Relaxed point defects in CaZr2N4Li2 (R-3m)

Each is one defect in a periodic cell, named by the atoms that it adds and removes. Nearby atoms may have rearranged, and its site needn't be the most stable one. Unless it was free, the lattice is the bulk crystal's, which may come from another functional.

One N vacancy (Ca12Li24N47Zr24), relaxed in r2SCAN:
107
Lattice="9.8874 5.7085 0 0 -11.417 0 3.2958 -15.2227 -11.0185" pbc="T T T"
Ca 3.296 -15.225 -11.011
N 3.295 -22.849 -9.422
N 4.946 -19.985 -9.418
N 8.234 -19.979 -9.417
N 3.296 -17.106 -9.397
N 6.577 -17.12 -9.422
N 9.883 -17.121 -9.418
N 4.925 -14.281 -9.393
N 8.245 -14.27 -9.418
N 11.533 -14.277 -9.418
N 6.596 -11.413 -9.418
N 9.902 -11.411 -9.422
N 11.554 -8.572 -9.395
Zr 5.034 -16.227 -8.287
Zr 3.295 -13.217 -8.291
Zr 11.446 -10.519 -8.287
Zr 3.296 -19.018 -8.214
Zr 6.609 -19.05 -8.207
Zr 8.266 -16.18 -8.204
Zr 11.526 -16.15 -8.206
Zr 6.582 -13.326 -8.214
Zr 9.87 -13.341 -8.207
Zr 8.213 -10.472 -8.205
Zr 4.952 -10.441 -8.204
Zr 9.897 -7.618 -8.214
N 4.947 -18.066 -7.011
N 6.585 -15.229 -7.013
N 9.887 -15.222 -7.001
N 4.934 -12.368 -7.012
N 8.234 -12.369 -7.006
N 11.532 -12.357 -7.012
N 3.296 -9.507 -7.007
N 6.592 -9.513 -7
N 9.895 -9.521 -7.013
N 8.245 -6.661 -7.006
N 11.545 -6.66 -7.011
Li 3.296 -17.201 -6.109
Li 6.589 -17.124 -6.135
Li 8.223 -14.272 -6.122
Li 11.542 -14.257 -6.122
Li 5.009 -14.233 -6.108
Li 3.295 -11.421 -6.136
Li 6.582 -11.431 -6.121
Li 9.891 -11.415 -6.135
Li 8.256 -8.563 -6.122
Li 4.935 -8.548 -6.122
Li 11.471 -8.524 -6.108
Li 9.897 -5.722 -6.121
Li 1.666 -12.36 -4.869
Li 4.924 -12.359 -4.87
Li 8.244 -12.368 -4.879
Li 3.295 -9.52 -4.878
Li 6.592 -9.513 -4.877
Li 9.888 -9.533 -4.869
Li 1.63 -6.651 -4.871
Li 8.236 -6.658 -4.878
Li 4.962 -6.65 -4.87
Li 6.592 -3.827 -4.869
Li 9.888 -3.806 -4.877
Li 3.295 -15.222 -4.817
N 1.647 -14.273 -4.008
N 4.944 -14.273 -4.009
N 3.295 -11.415 -4.007
N 6.589 -11.419 -4.009
N 9.885 -11.42 -4.007
N 1.647 -8.563 -4.01
N 4.944 -8.563 -4.008
N 8.242 -8.566 -4.01
N 3.296 -5.71 -4.009
N 6.595 -5.711 -4.007
N 9.89 -5.711 -4.007
N 8.237 -2.859 -4.009
Zr 3.295 -13.315 -2.792
Zr 1.648 -10.463 -2.8
Zr 4.945 -10.461 -2.803
Zr 8.238 -10.468 -2.802
Zr 3.297 -7.607 -2.812
Zr 6.595 -7.61 -2.8
Zr 9.889 -7.609 -2.809
Zr 1.646 -4.758 -2.795
Zr 4.945 -4.756 -2.795
Zr 8.242 -4.758 -2.801
Zr 6.589 -1.901 -2.812
Zr 9.885 -1.903 -2.8
N 1.651 -12.368 -1.588
N 3.296 -9.513 -1.587
N 6.592 -9.514 -1.59
N 1.646 -6.661 -1.589
N 4.946 -6.659 -1.59
N 8.239 -6.662 -1.589
N 3.295 -3.806 -1.588
N 6.591 -3.807 -1.586
N 9.888 -3.804 -1.589
N 4.941 -0.951 -1.589
N 8.239 -0.953 -1.591
N 9.887 1.9 -1.587
Ca 1.66 -8.556 -0.024
Ca 4.941 -8.563 -0.007
Ca 3.296 -5.709 -0.002
Ca 6.582 -5.702 -0.021
Ca 1.646 -2.867 -0.02
Ca 4.947 -2.855 -0.004
Ca 8.226 -2.848 -0.024
Ca 3.307 0.008 -0.021
Ca 6.591 0 -0.005
Ca 9.886 0.002 -0.005
Ca 8.241 2.842 -0.022
